Relaxed point defects in Na2CaCu2Ge2Se6 (C2)

Each is one defect in a periodic cell, named by the atoms that it adds and removes. Nearby atoms may have rearranged, and its site needn't be the most stable one. Unless it was free, the lattice is the bulk crystal's, which may come from another functional.

Ge in place of one Se atom (Ca4Cu8Ge9Na8Se23, charge -2), loosely relaxed in r2SCAN+rVV10:
52
Lattice="-5.607 -5.8892 7.7955 -5.607 5.8892 7.7955 -7.9986 -5.8892 -7.831" pbc="T T T"
Ge -8.033 -6.004 -6.652
Na -9.145 -4.014 -3.893
Se -7.95 -6.015 -2.008
Se -7.932 -2.007 -2.05
Se -11.305 -4.047 -1.939
Se -11.267 -7.926 -1.82
Cu -6.829 -4.005 -1.461
Ge -10.134 -5.953 -0.987
Ca -10.297 -1.846 -0.284
Ca -3.396 -1.997 -0.073
Ca -13.526 -7.824 0.048
Ge -6.928 -0.129 1.263
Cu -13.601 -4.128 1.375
Ge -9.828 -5.881 1.511
Cu -6.811 -3.869 1.456
Se -9.09 -3.3 1.844
Se -12.504 -2.08 1.786
Se -12.617 -9.907 1.886
Se -5.492 -1.953 1.887
Se -2.272 -0.157 1.934
Se -12.306 -5.999 1.957
Ge -9.203 -0.312 2.108
Na -11.278 -8.045 3.803
Na -11.232 -3.92 3.813
Na -7.868 1.877 3.845
Na -4.522 -3.799 3.887
Na -14.717 -2.115 3.903
Na -7.725 -2.042 4.005
Se -17.05 -5.915 5.57
Se -10.102 -6.023 5.703
Se -13.446 -4.027 5.775
Se -6.766 3.879 5.811
Se -10.209 -2.037 5.895
Se -6.767 -0.082 5.933
Se -10.111 1.919 5.882
Se -6.714 -3.897 5.974
Cu -15.731 -4.097 6.443
Cu -9.04 -4.018 6.382
Cu -5.597 1.918 6.45
Ge -12.345 -5.994 6.598
Ge -9.066 -0.087 6.597
Ca -12.517 -2.079 7.79
Cu -15.962 -4.41 8.979
Ge -9.097 -0.066 9.022
Cu -8.931 -3.998 9.178
Se -11.25 -4.007 9.584
Se -14.771 -2.457 9.595
Se -7.862 -1.972 9.745
Se -11.385 -0.068 9.748
Se -7.93 1.91 9.66
Na -10.178 -2.192 11.622
Ge -11.239 -0.047 14.336

Ge in place of one Se atom (Ca4Cu8Ge9Na8Se23, charge -4), relaxed in r2SCAN+rVV10:
52
Lattice="-5.607 -5.8892 7.7955 -5.607 5.8892 7.7955 -7.9986 -5.8892 -7.831" pbc="T T T"
Na -9.054 -3.982 -4.079
Se -11.151 -3.821 -2.114
Se -11.398 -7.9 -2.014
Se -8.053 -6.043 -2.008
Se -7.935 -2.03 -2.001
Cu -6.853 -4.082 -1.457
Ge -10.332 -5.885 -1.301
Ca -10.2 -1.911 -0.12
Ca -3.088 -2.21 0.015
Ca -13.573 -7.757 0.06
Ge -10.28 -5.978 1.166
Cu -13.869 -4.346 1.197
Ge -6.78 -0.128 1.195
Cu -6.755 -4.077 1.273
Ge -13.491 -0.344 1.286
Ge -12.454 -2.414 1.628
Se -9.07 -3.995 1.743
Se -12.504 -9.882 1.808
Se -9.052 -7.901 1.883
Se -5.617 -2.081 1.862
Se -2.287 -0.132 1.944
Se -9.04 -0.145 1.963
Se -12.403 -6.103 2.209
Na -14.676 -2.228 3.709
Na -11.19 -8.168 3.931
Na -11.343 -3.964 3.856
Na -4.715 -4.045 3.874
Na -8.145 -2.206 3.867
Na -7.657 1.781 4.195
Se -6.747 4.139 5.639
Se -17.045 -5.918 5.735
Se -10.481 -2.19 5.834
Se -10.086 -6.097 5.886
Se -13.563 -4.049 5.885
Se -6.77 -3.687 5.925
Se -10.13 1.905 6.001
Ge -8.765 -0.241 6.133
Cu -15.861 -3.992 6.336
Cu -9.078 -4.005 6.344
Ge -12.36 -6.013 6.558
Ge -5.692 -5.774 6.689
Se -6.227 0.621 6.706
Cu -5.213 2.911 7.14
Ca -12.508 -2.068 7.734
Ge -9.057 -0.173 8.648
Cu -9.064 -4.061 9.17
Cu -15.794 -4.03 9.213
Se -11.292 -0.224 9.606
Se -11.375 -3.983 9.705
Se -7.919 -2.067 9.651
Se -8.123 1.682 9.858
Na -10.085 -2.014 11.619

Ge in place of one Se atom (Ca4Cu8Ge9Na8Se23, charge +1, atomic moments summing to 0.6 μB), loosely relaxed in r2SCAN+rVV10:
52
Lattice="-5.607 -5.8892 7.7955 -5.607 5.8892 7.7955 -7.9986 -5.8892 -7.831" pbc="T T T"
Ge -7.882 -5.689 -6.427
Na -9.316 -3.979 -3.867
Se -11.488 -7.861 -1.993
Se -8.048 -5.992 -2.012
Se -8.004 -2.002 -2.03
Se -11.388 -3.937 -1.813
Cu -6.883 -3.999 -1.474
Ge -10.29 -5.956 -1.214
Ca -10.174 -1.948 -0.013
Ca -3.423 -1.891 -0.001
Ge -10.174 -5.968 1.197
Ge -6.749 -0.11 1.255
Cu -13.687 -4.223 1.416
Cu -6.764 -4 1.43
Se -12.523 -2.078 1.807
Se -9.098 -7.964 1.887
Se -9.088 -3.956 1.861
Se -12.418 -6.08 2.018
Se -5.561 -2.051 1.979
Se -2.207 -0.078 1.997
Se -9.203 0.023 1.992
Ge -11.631 -0.128 3.227
Na -11.346 -3.979 3.847
Na -11.278 -8.064 3.852
Na -4.605 -4.01 3.932
Na -14.813 -2.117 3.86
Na -7.873 -2.123 3.869
Na -7.878 2.055 3.883
Se -10.183 -5.973 5.691
Se -17.027 -6.044 5.754
Se -10.214 -1.966 5.758
Se -6.824 -0.049 5.758
Se -10.159 1.967 5.937
Se -6.744 -3.944 5.994
Se -6.782 3.939 5.956
Cu -15.993 -3.996 6.121
Se -13.604 -3.971 6.071
Cu -9.075 -3.996 6.355
Cu -5.701 1.913 6.466
Ge -12.39 -6.025 6.597
Ge -9.06 -0.047 6.566
Ca -5.689 -1.85 7.732
Ca -12.363 -1.893 7.794
Cu -14.747 -3.998 8.296
Ge -8.992 -0.071 9.007
Cu -8.937 -3.996 9.17
Se -11.247 -3.935 9.597
Se -7.8 -2.001 9.748
Se -7.952 1.964 9.669
Se -11.234 -0.119 9.81
Na -10.179 -2.136 11.703
Ge -11.212 -0.035 14.539

Ge in place of one Se atom (Ca4Cu8Ge9Na8Se23, charge -1, atomic moments summing to 0.5 μB), loosely relaxed in r2SCAN+rVV10:
52
Lattice="-5.607 -5.8892 7.7955 -5.607 5.8892 7.7955 -7.9986 -5.8892 -7.831" pbc="T T T"
Ge -8.028 -5.996 -6.629
Na -9.144 -4.012 -3.902
Se -7.95 -6.026 -2.026
Se -11.357 -4.12 -2.044
Se -7.959 -2.019 -1.995
Se -11.291 -7.947 -1.84
Cu -6.829 -4.016 -1.477
Ge -10.153 -5.978 -1.07
Ca -10.37 -2.068 -0.296
Ca -3.393 -2.009 -0.064
Ca -13.559 -7.812 0.006
Ge -6.838 -0.086 1.324
Ge -9.915 -5.879 1.409
Cu -13.588 -4.094 1.36
Cu -6.782 -3.876 1.455
Se -9.088 -3.458 1.849
Se -12.479 -2.061 1.826
Se -12.641 -9.867 1.898
Se -12.328 -5.993 1.944
Se -5.482 -1.962 1.931
Ge -9.218 -0.317 1.91
Se -2.263 -0.162 1.953
Na -11.301 -8.01 3.826
Na -11.275 -3.95 3.845
Na -7.836 1.991 3.831
Na -4.49 -3.857 3.91
Na -14.724 -2.14 3.902
Na -7.734 -2.119 3.969
Se -17.011 -5.935 5.683
Se -10.161 -6.026 5.774
Se -13.465 -4.02 5.849
Se -10.182 -2.033 5.84
Se -6.79 -0.086 5.841
Se -10.114 1.918 5.85
Se -6.76 3.891 5.826
Se -6.724 -3.92 5.97
Cu -9.051 -4.031 6.394
Cu -5.632 1.904 6.43
Cu -15.753 -4.068 6.489
Ge -9.059 -0.083 6.57
Ge -12.4 -6.001 6.651
Ca -12.44 -2.039 7.766
Ge -9.064 -0.065 9
Cu -15.972 -4.245 9.139
Cu -8.894 -3.992 9.193
Se -11.21 -3.958 9.606
Se -14.718 -2.336 9.582
Se -7.911 1.912 9.649
Se -7.838 -1.961 9.744
Se -11.339 -0.06 9.75
Na -10.143 -2.12 11.647
Ge -11.233 -0.046 14.367

Ge in place of one Se atom (Ca4Cu8Ge9Na8Se23, charge -3, atomic moments summing to 0.6 μB), relaxed in r2SCAN+rVV10:
52
Lattice="-5.607 -5.8892 7.7955 -5.607 5.8892 7.7955 -7.9986 -5.8892 -7.831" pbc="T T T"
Na -9.037 -3.971 -4.076
Se -11.122 -3.823 -2.123
Se -11.393 -7.901 -1.999
Se -8.041 -6.048 -1.989
Se -7.952 -2.03 -1.992
Cu -6.86 -4.073 -1.453
Ge -10.318 -5.893 -1.287
Cu -13.043 -3.079 -0.704
Ca -10.193 -1.908 -0.124
Ca -13.582 -7.771 0.04
Ca -3.186 -2.172 -0.013
Cu -13.931 -4.487 1.058
Ge -10.291 -5.968 1.178
Ge -13.5 -0.287 1.236
Ge -6.783 -0.126 1.193
Cu -6.798 -4.06 1.287
Ge -12.576 -2.496 1.629
Se -12.492 -9.893 1.81
Se -9.116 -3.964 1.765
Se -9.054 -7.878 1.909
Se -5.638 -2.08 1.875
Se -2.257 -0.156 1.942
Se -9.048 -0.126 1.971
Se -12.422 -6.106 2.204
Na -14.713 -2.202 3.797
Na -11.211 -8.159 3.936
Na -11.323 -3.966 3.891
Na -4.689 -4.023 3.876
Na -8.121 -2.197 3.881
Na -7.729 1.842 4.134
Se -17.026 -5.907 5.739
Se -6.7 4.074 5.713
Se -10.106 -6.092 5.865
Se -13.547 -4.031 5.899
Se -6.767 -3.738 5.929
Se -10.454 -2.183 5.874
Se -10.141 1.895 5.973
Ge -8.787 -0.234 6.133
Cu -15.841 -3.983 6.357
Cu -9.08 -4.017 6.354
Ge -12.375 -6.011 6.558
Ge -5.678 -5.785 6.648
Se -6.21 0.613 6.603
Ca -12.49 -2.062 7.774
Ge -9.054 -0.152 8.656
Cu -9.024 -4.066 9.174
Cu -15.781 -4.004 9.207
Se -11.284 -0.179 9.628
Se -11.346 -4.011 9.715
Se -7.916 -2.047 9.658
Se -8.09 1.736 9.824
Na -10.089 -2.008 11.622

Se in place of one Na atom (Ca4Cu8Ge8Na7Se25, charge +1), loosely relaxed in r2SCAN+rVV10:
52
Lattice="-5.607 -5.8892 7.7955 -5.607 5.8892 7.7955 -7.9986 -5.8892 -7.831" pbc="T T T"
Ge -8.023 -5.955 -6.527
Se -9.621 -2.67 -3.536
Se -11.353 -7.875 -2.103
Se -7.935 -6.084 -2.123
Se -11.317 -3.939 -1.993
Se -7.79 -2.262 -1.779
Cu -6.629 -4.304 -1.436
Ge -10.149 -5.989 -1.346
Ca -13.442 -7.95 -0.07
Ca -3.375 -2.001 0.032
Ca -10.242 -1.902 -0.027
Ge -10.171 -5.968 1.102
Ge -6.797 -0.098 1.208
Cu -13.603 -4.054 1.328
Cu -6.756 -4.029 1.299
Se -9.027 -7.918 1.817
Se -9.077 -3.967 1.754
Se -12.455 -2.063 1.842
Se -12.464 -9.884 1.883
Se -12.412 -6.019 1.911
Se -5.632 -2.04 1.901
Se -9.035 -0.12 1.983
Se -2.249 -0.213 2.068
Na -11.268 -8.091 3.841
Na -11.28 -3.966 3.825
Na -14.677 -2.183 3.821
Na -4.581 -3.981 3.886
Na -7.893 -2.173 3.852
Na -7.881 1.939 3.851
Se -10.194 -6.044 5.779
Se -17.076 -5.943 5.803
Se -13.567 -4.031 5.833
Se -10.154 -2.002 5.796
Se -6.658 -0.13 5.816
Se -6.82 3.94 5.848
Se -9.98 1.888 5.911
Se -6.786 -3.947 5.96
Cu -15.88 -3.984 6.355
Cu -9.112 -4.032 6.383
Cu -5.727 1.95 6.431
Ge -12.422 -5.946 6.574
Ge -8.918 -0.133 6.57
Ca -12.405 -2.026 7.699
Ge -8.973 -0.115 9
Cu -15.793 -4.033 9.117
Cu -9.035 -4.195 9.242
Se -11.32 -3.966 9.641
Se -7.844 -2.194 9.567
Se -11.245 -0.142 9.695
Se -7.899 1.858 9.715
Na -10.287 -2.019 11.685
Ge -11.292 -0.025 14.472

Se in place of one Na atom (Ca4Cu8Ge8Na7Se25, charge +3), relaxed in r2SCAN+rVV10:
52
Lattice="-5.607 -5.8892 7.7955 -5.607 5.8892 7.7955 -7.9986 -5.8892 -7.831" pbc="T T T"
Ge -7.993 -5.922 -6.582
Na -9.102 -3.858 -3.931
Se -11.204 -7.889 -2.271
Se -7.946 -5.954 -2.146
Se -8.01 -2.01 -2.025
Se -11.319 -3.945 -1.926
Cu -6.811 -3.934 -1.359
Ge -10.205 -5.921 -1.29
Ca -10.214 -1.968 -0.059
Ca -13.592 -7.862 -0.011
Ca -3.414 -2.004 0.028
Ge -10.149 -6.007 1.14
Ge -6.835 -0.095 1.142
Cu -6.73 -4.059 1.313
Cu -13.573 -4.056 1.421
Se -9.052 -3.978 1.733
Se -9.016 -7.964 1.818
Se -12.486 -9.835 1.858
Se -5.665 -2.025 1.871
Se -12.379 -6.004 1.953
Se -9.064 -0.123 1.951
Se -2.253 -0.072 2.104
Se -12.602 -2.006 2.183
Na -11.248 -8.054 3.862
Na -11.143 -4.012 3.866
Na -4.666 -4.019 3.9
Se -14.702 -2.06 3.861
Na -7.906 -2.143 3.883
Na -7.905 1.927 3.882
Se -17.03 -6.01 5.766
Se -10.151 -6.049 5.779
Se -13.532 -3.952 5.824
Se -6.742 -0.122 5.815
Se -10.136 -2.034 5.893
Se -10.124 1.864 5.945
Se -6.786 3.813 5.939
Se -6.751 -3.98 6.02
Cu -15.857 -4.053 6.295
Cu -5.606 1.843 6.444
Ge -12.413 -5.99 6.481
Cu -9.069 -4.064 6.462
Ge -8.971 -0.1 6.624
Ca -12.385 -1.982 7.732
Cu -15.807 -4.044 9.116
Cu -9.002 -3.948 9.123
Ge -9.002 -0.11 9.078
Se -11.297 -4.014 9.605
Se -7.8 -2.024 9.778
Se -11.26 -0.161 9.79
Se -7.893 1.93 9.765
Na -10.164 -2.179 11.695
Ge -11.26 -0.116 14.411

Se in place of one Na atom (Ca4Cu8Ge8Na7Se25, charge -1), loosely relaxed in r2SCAN+rVV10:
52
Lattice="-5.607 -5.8892 7.7955 -5.607 5.8892 7.7955 -7.9986 -5.8892 -7.831" pbc="T T T"
Ge -8.222 -6.059 -6.424
Se -7.379 -4.238 -5.191
Se -11.446 -7.865 -2.103
Se -8.073 -2.015 -1.995
Se -8.028 -6.046 -1.926
Se -11.391 -3.985 -1.801
Cu -6.952 -4.008 -1.446
Ge -10.279 -5.99 -1.225
Ca -3.493 -2.076 -0.024
Ca -10.269 -1.933 -0.026
Se -11.775 -9.5 0.576
Ge -10.237 -5.977 1.223
Ge -6.8 -0.136 1.255
Cu -13.628 -4.061 1.425
Cu -6.872 -4.077 1.42
Se -9.189 -3.918 1.848
Se -12.494 -2.057 1.939
Se -5.685 -2.104 1.956
Se -2.484 -0.3 2.031
Se -9.04 -0.086 2.021
Se -8.855 -7.682 2.145
Se -12.467 -6.017 2.087
Na -11.318 -8.064 3.86
Na -11.375 -3.965 3.935
Na -4.593 -4.004 3.921
Na -14.724 -2.153 3.923
Na -7.956 -2.152 3.913
Na -7.951 1.971 3.962
Se -17.087 -6.052 5.717
Se -10.252 -6.033 5.819
Se -6.861 -0.054 5.793
Se -10.237 -2.049 5.869
Se -10.225 1.873 5.916
Se -6.798 -3.932 6.005
Se -6.81 3.931 5.964
Se -13.581 -3.972 6.063
Cu -15.923 -4.022 6.334
Cu -9.11 -4.052 6.433
Cu -5.696 1.906 6.509
Ge -12.494 -6.044 6.623
Ge -9.098 -0.102 6.617
Ca -5.764 -1.821 7.844
Ca -12.415 -1.973 7.853
Cu -15.12 -3.816 8.929
Ge -9.022 -0.155 9.052
Cu -9.002 -4.069 9.317
Se -11.333 -4.003 9.714
Se -7.944 1.878 9.682
Se -7.872 -2.066 9.837
Se -11.272 -0.143 9.828
Na -10.118 -2.226 11.762
Ge -11.258 0.002 14.538

Se in place of one Na atom (Ca4Cu8Ge8Na7Se25, charge -3), loosely relaxed in r2SCAN+rVV10:
52
Lattice="-5.607 -5.8892 7.7955 -5.607 5.8892 7.7955 -7.9986 -5.8892 -7.831" pbc="T T T"
Ge -7.901 -5.907 -6.71
Se -9.009 -4.013 -3.939
Se -8.179 -2.2 -2.281
Se -11.505 -7.767 -2.044
Se -7.992 -6.152 -1.683
Cu -6.918 -4.07 -1.534
Se -11.604 -3.926 -1.45
Ge -10.3 -5.916 -1.165
Ca -3.491 -2.057 -0.235
Ca -10.071 -1.88 -0.039
Ge -6.647 -0.042 1.213
Se -12.156 -9.82 1.296
Ge -10.218 -5.984 1.25
Cu -13.445 -3.884 1.319
Cu -6.766 -4.074 1.414
Se -2.212 -0.26 1.646
Se -9.095 -3.956 1.869
Se -5.562 -2.08 1.889
Se -12.468 -5.965 2.028
Se -12.315 -1.881 1.956
Se -8.997 -7.853 2.065
Se -8.902 -0.13 2.052
Na -11.595 -8.227 3.678
Na -4.385 -3.953 3.81
Na -7.903 -2.18 3.886
Na -14.714 -1.945 3.86
Na -7.907 1.914 3.884
Na -11.437 -3.948 3.954
Se -16.96 -5.972 5.679
Se -10.34 -5.991 5.744
Se -6.915 -0.124 5.727
Se -10.249 1.924 5.677
Se -6.816 3.906 5.698
Se -6.73 -3.965 5.892
Se -10.249 -2.079 5.87
Se -13.649 -3.875 6.125
Cu -9.057 -4.083 6.34
Cu -16.009 -3.887 6.424
Ge -12.636 -6.063 6.606
Ge -9.172 -0.037 6.577
Cu -5.949 1.869 6.579
Ca -5.753 -1.888 7.795
Ca -12.321 -2.047 7.997
Cu -15.414 -4.014 8.951
Ge -8.779 -0.211 8.987
Cu -8.89 -4.066 9.278
Se -7.798 2.007 9.453
Se -11.096 -0.098 9.815
Se -11.166 -3.961 9.868
Se -7.565 -2.278 10.095
Na -9.85 -2.301 11.833
Ge -11.209 -0.105 14.296

Se in place of one Na atom (Ca4Cu8Ge8Na7Se25, charge +2, atomic moments summing to 0.8 μB), loosely relaxed in r2SCAN+rVV10:
52
Lattice="-5.607 -5.8892 7.7955 -5.607 5.8892 7.7955 -7.9986 -5.8892 -7.831" pbc="T T T"
Ge -8.023 -5.951 -6.515
Se -9.577 -2.71 -3.421
Se -7.928 -6.122 -2.146
Se -11.312 -4.013 -2.057
Se -11.338 -7.948 -2.026
Se -7.769 -2.286 -1.731
Cu -6.634 -4.344 -1.429
Ge -10.123 -6.039 -1.322
Ca -10.282 -1.954 -0.052
Ca -13.508 -7.929 -0.026
Ca -3.38 -2.008 0.013
Ge -10.187 -5.966 1.118
Ge -6.822 -0.077 1.2
Cu -13.596 -4.048 1.331
Cu -6.779 -3.999 1.274
Se -9.047 -7.932 1.805
Se -9.088 -3.97 1.752
Se -12.498 -9.871 1.93
Se -12.422 -6.016 1.929
Se -12.459 -2.053 1.851
Se -5.655 -2.016 1.875
Se -9.08 -0.127 1.939
Se -2.263 -0.2 2.046
Na -11.255 -3.938 3.811
Na -4.565 -3.945 3.845
Na -14.713 -2.185 3.796
Na -7.888 -2.16 3.836
Na -7.89 1.937 3.848
Na -11.251 -8.071 3.851
Se -10.188 -6.031 5.767
Se -17.071 -5.928 5.778
Se -13.519 -3.996 5.795
Se -10.104 -2.015 5.801
Se -6.634 -0.111 5.808
Se -6.793 3.941 5.844
Se -6.758 -3.94 5.938
Se -9.991 1.876 5.889
Cu -15.802 -4.052 6.395
Cu -9.076 -4.045 6.404
Cu -5.707 1.96 6.461
Ge -12.41 -5.916 6.572
Ge -8.9 -0.12 6.57
Ca -12.381 -2.008 7.708
Ge -8.994 -0.095 8.996
Cu -15.826 -4.035 9.107
Cu -9.049 -4.182 9.244
Se -11.337 -3.959 9.649
Se -7.894 -2.159 9.606
Se -11.268 -0.102 9.685
Se -7.897 1.867 9.697
Na -10.298 -2.015 11.638
Ge -11.292 -0.022 14.478

Se in place of one Na atom (Ca4Cu8Ge8Na7Se25, charge -2, atomic moments summing to 0.7 μB), relaxed in r2SCAN+rVV10:
52
Lattice="-5.607 -5.8892 7.7955 -5.607 5.8892 7.7955 -7.9986 -5.8892 -7.831" pbc="T T T"
Ge -8.196 -5.879 -6.414
Se -7.961 -4.032 -4.988
Se -11.472 -7.791 -2.092
Se -8.024 -6.057 -1.865
Se -8.084 -2.024 -1.912
Se -11.375 -3.903 -1.733
Cu -6.914 -4.015 -1.47
Ge -10.289 -5.947 -1.211
Ca -3.503 -2.114 -0.138
Ca -10.328 -1.775 0.04
Ca -13.612 -8.038 0.186
Se -11.616 -9.963 0.695
Ge -10.227 -5.941 1.231
Ge -6.717 -0.139 1.237
Cu -13.61 -3.986 1.441
Cu -6.923 -4.045 1.401
Se -2.535 -0.318 1.842
Se -9.227 -3.855 1.854
Se -5.636 -2.133 1.904
Se -12.473 -5.999 2.041
Se -12.532 -1.95 2.005
Se -8.912 -0.097 2.08
Se -8.835 -7.639 2.174
Na -11.378 -8.257 3.651
Na -4.556 -3.97 3.916
Na -11.403 -3.938 3.915
Na -7.898 -2.162 3.939
Na -14.812 -2.027 3.892
Na -7.849 1.896 3.986
Se -10.274 -6.061 5.723
Se -17.099 -6.017 5.668
Se -10.2 1.829 5.797
Se -10.223 -2.079 5.882
Se -6.795 -0.173 5.929
Se -6.795 3.878 5.901
Se -13.589 -3.97 6.023
Se -6.784 -3.966 5.972
Cu -9.106 -4.106 6.389
Cu -15.943 -3.959 6.433
Cu -5.693 1.855 6.495
Ge -12.485 -6.031 6.602
Ge -9.079 -0.12 6.609
Ca -12.417 -1.989 7.858
Cu -15.001 -3.793 9.002
Ge -9.056 -0.101 9.035
Cu -8.994 -4.047 9.285
Se -7.946 1.927 9.644
Se -11.312 -3.981 9.715
Se -7.909 -2.008 9.805
Se -11.307 -0.097 9.812
Na -10.086 -2.228 11.752
Ge -11.276 -0.049 14.525

Se in place of one Ca atom (Ca3Cu8Ge8Na8Se25, charge -4), loosely relaxed in r2SCAN+rVV10:
52
Lattice="-5.607 -5.8892 7.7955 -5.607 5.8892 7.7955 -7.9986 -5.8892 -7.831" pbc="T T T"
Ge -8.024 -5.833 -6.598
Na -9.013 -3.963 -3.901
Se -11.377 -7.972 -1.897
Se -7.944 -5.997 -1.915
Se -11.171 -3.973 -1.905
Se -7.925 -2.003 -1.884
Cu -6.714 -4.013 -1.409
Ge -10.236 -6.053 -1.2
Ca -3.364 -2.067 0.016
Ca -10.218 -1.976 -0.021
Ge -10.276 -6.003 1.227
Ge -6.727 -0.017 1.195
Cu -6.839 -4.041 1.455
Cu -13.648 -4.088 1.559
Se -8.973 -7.901 1.84
Se -9.179 -3.951 1.823
Se -12.508 -2.008 1.812
Se -5.645 -2.041 1.828
Se -12.47 -9.796 1.909
Se -9.014 -0.077 1.875
Se -12.464 -6.059 2.075
Se -2.236 -0.118 2.097
Na -7.978 -2.093 3.753
Na -11.289 -3.9 3.9
Na -4.406 -3.823 3.897
Na -14.771 -2.187 3.862
Na -7.989 1.989 3.898
Na -11.164 -8.076 4.012
Se -6.437 -0.124 5.027
Se -6.84 -4.273 5.386
Se -10.186 -1.787 5.56
Se -16.954 -5.993 5.836
Se -10.12 -5.934 5.856
Se -13.427 -3.855 6.006
Se -10.001 1.857 6.004
Se -6.702 3.753 5.983
Cu -5.508 1.736 6.075
Cu -15.752 -4.015 6.389
Ge -8.381 -0.3 6.547
Ge -12.37 -5.918 6.579
Cu -9.292 -3.775 6.557
Se -7.278 -2.998 7.614
Ca -12.029 -1.701 7.841
Ge -9.252 -0.263 9.028
Cu -8.907 -3.853 9.146
Cu -15.806 -3.98 9.217
Se -11.245 -3.887 9.653
Se -7.994 1.834 9.679
Se -7.859 -1.869 10.228
Se -11.493 -0.027 10.305
Na -10.168 -2.154 11.788
Ge -11.252 -0.06 14.362

Se in place of one Ca atom (Ca3Cu8Ge8Na8Se25, charge -3, atomic moments summing to 0.7 μB), loosely relaxed in r2SCAN+rVV10:
52
Lattice="-5.607 -5.8892 7.7955 -5.607 5.8892 7.7955 -7.9986 -5.8892 -7.831" pbc="T T T"
Ge -7.937 -5.906 -6.65
Na -8.993 -3.993 -3.972
Se -11.323 -7.978 -2.177
Se -7.922 -6.054 -2.058
Se -11.208 -4.032 -2.121
Se -7.944 -2.091 -1.927
Cu -6.791 -4.094 -1.41
Ge -10.262 -6.084 -1.245
Ca -10.257 -2.149 -0.094
Ca -3.341 -2.052 -0.003
Se -13.551 -6.012 0.199
Ge -6.832 -0.132 1.18
Ge -10.473 -6.053 1.285
Cu -6.759 -4.091 1.322
Cu -13.723 -3.914 1.315
Se -12.518 -9.769 1.732
Se -9.082 -4.046 1.798
Se -9.034 -7.957 1.919
Se -5.638 -2.061 1.862
Se -12.436 -2.007 1.887
Se -9.095 -0.202 1.896
Se -2.205 -0.155 1.958
Se -12.745 -5.919 2.634
Na -7.926 -2.285 3.81
Na -7.957 1.997 3.823
Na -11.286 -8.174 3.877
Na -4.617 -4.015 3.915
Na -11.213 -3.824 3.883
Na -14.656 -2.153 3.853
Se -6.783 -0.105 5.403
Se -16.971 -6.065 5.753
Se -10.148 -6.066 5.805
Se -13.488 -4 5.909
Se -10.142 -2.067 5.915
Se -10.073 1.85 5.939
Se -6.707 3.781 5.888
Se -6.677 -3.936 5.956
Cu -15.83 -4.046 6.253
Cu -8.972 -4.085 6.35
Ge -8.854 -0.144 6.524
Ge -12.411 -6.016 6.556
Cu -5.498 1.807 6.594
Ca -12.47 -1.978 7.774
Ge -8.811 -0.171 8.983
Cu -15.814 -4.056 9.213
Cu -9.042 -4.097 9.198
Se -11.356 -4.005 9.621
Se -11.161 -0.17 9.639
Se -7.903 -2.155 9.819
Se -8.067 1.941 9.821
Na -10.132 -2.177 11.669
Ge -11.239 -0.069 14.351

Se in place of one Ca atom (Ca3Cu8Ge8Na8Se25, charge -5, atomic moments summing to 0.7 μB), loosely relaxed in r2SCAN+rVV10:
52
Lattice="-5.607 -5.8892 7.7955 -5.607 5.8892 7.7955 -7.9986 -5.8892 -7.831" pbc="T T T"
Ge -7.978 -5.86 -6.6
Na -8.953 -3.961 -3.907
Se -11.397 -7.968 -1.948
Se -7.973 -5.978 -1.944
Se -11.237 -3.952 -1.917
Se -8.08 -1.989 -1.806
Cu -6.802 -3.94 -1.381
Ge -10.27 -6.031 -1.25
Ca -3.441 -2.007 -0.007
Ca -10.423 -1.87 0
Ge -10.229 -5.991 1.173
Ge -6.725 0.052 1.21
Cu -6.767 -3.967 1.399
Cu -13.436 -3.973 1.537
Se -9.128 -3.906 1.65
Se -12.465 -9.743 1.941
Se -8.91 -7.862 1.869
Se -5.616 -1.939 1.923
Se -8.997 -0.048 1.942
Se -12.432 -6.059 1.997
Se -12.382 -1.948 2.145
Se -2.225 -0.068 2.18
Na -11.218 -4.046 3.823
Na -4.42 -3.935 3.842
Na -7.826 -2.072 3.787
Na -14.727 -2.07 3.924
Na -11.21 -8.19 4.064
Na -8.071 1.952 4.177
Se -7.127 -4.808 4.393
Se -10.146 -1.834 5.578
Se -6.567 -0.108 5.551
Se -10.207 -6.029 5.757
Cu -8.946 -3.989 5.8
Se -17.144 -5.864 5.912
Se -13.475 -3.949 5.9
Se -10.105 1.848 6.144
Se -6.726 3.773 6.164
Cu -15.785 -4.005 6.379
Ge -5.972 -5.621 6.485
Cu -5.504 1.8 6.497
Ge -12.411 -5.978 6.585
Ge -8.257 -1.061 6.866
Se -7.442 -3.188 7.492
Ca -12.217 -1.953 7.665
Ge -8.715 -0.138 9.099
Cu -15.782 -3.942 9.284
Cu -8.699 -3.69 9.464
Se -11.07 -0.04 9.502
Se -11.193 -3.86 9.68
Se -7.809 2.007 9.681
Se -7.991 -1.708 10.68
Na -10.577 -1.805 11.789

Se in place of one Cu atom (Ca4Cu7Ge8Na8Se25, charge +1), relaxed in r2SCAN+rVV10:
52
Lattice="-5.607 -5.8892 7.7955 -5.607 5.8892 7.7955 -7.9986 -5.8892 -7.831" pbc="T T T"
Ge -7.97 -5.9 -6.65
Na -9.141 -3.951 -3.945
Se -7.985 -6.031 -2.099
Se -7.933 -2.047 -2.069
Se -11.382 -7.945 -1.928
Se -11.382 -4.007 -1.917
Cu -6.839 -4.059 -1.477
Ge -10.222 -5.975 -1.3
Ca -10.114 -1.999 -0.164
Ca -3.443 -1.93 -0.075
Ge -10.048 -5.95 1.113
Ge -6.784 -0.099 1.151
Cu -6.748 -3.995 1.387
Se -13.619 -3.932 1.484
Se -12.468 -9.83 1.843
Se -9.069 -3.921 1.826
Se -8.992 -7.901 1.916
Se -5.606 -2.002 1.919
Se -9.044 -0.141 1.928
Se -12.255 -6.089 2.046
Se -12.161 -1.803 1.982
Se -2.195 -0.156 1.993
Na -11.188 -8.119 3.929
Na -11.227 -3.96 3.901
Na -14.773 -2.194 3.876
Na -7.844 -2.086 3.917
Na -7.85 1.909 3.879
Na -4.681 -3.973 3.983
Se -16.995 -6.015 5.718
Se -10.17 -5.995 5.74
Se -13.523 -4.014 5.822
Se -10.174 -2.002 5.78
Se -6.76 -0.022 5.867
Se -10.123 1.908 5.909
Se -6.74 3.809 5.9
Se -6.762 -3.988 5.981
Cu -15.829 -4.051 6.338
Cu -9.083 -3.998 6.39
Ge -12.418 -6.001 6.514
Ge -9.027 -0.083 6.56
Cu -5.635 1.912 6.965
Ca -12.425 -2.035 7.682
Ca -5.631 -1.977 7.793
Ge -9.141 -0.162 8.972
Cu -15.73 -4.001 9.14
Cu -8.958 -4.058 9.17
Se -11.289 -3.978 9.581
Se -7.872 -2.013 9.728
Se -8.288 1.946 9.708
Se -11.369 -0.184 9.76
Na -10.152 -2.201 11.684
Ge -11.227 -0.11 14.357
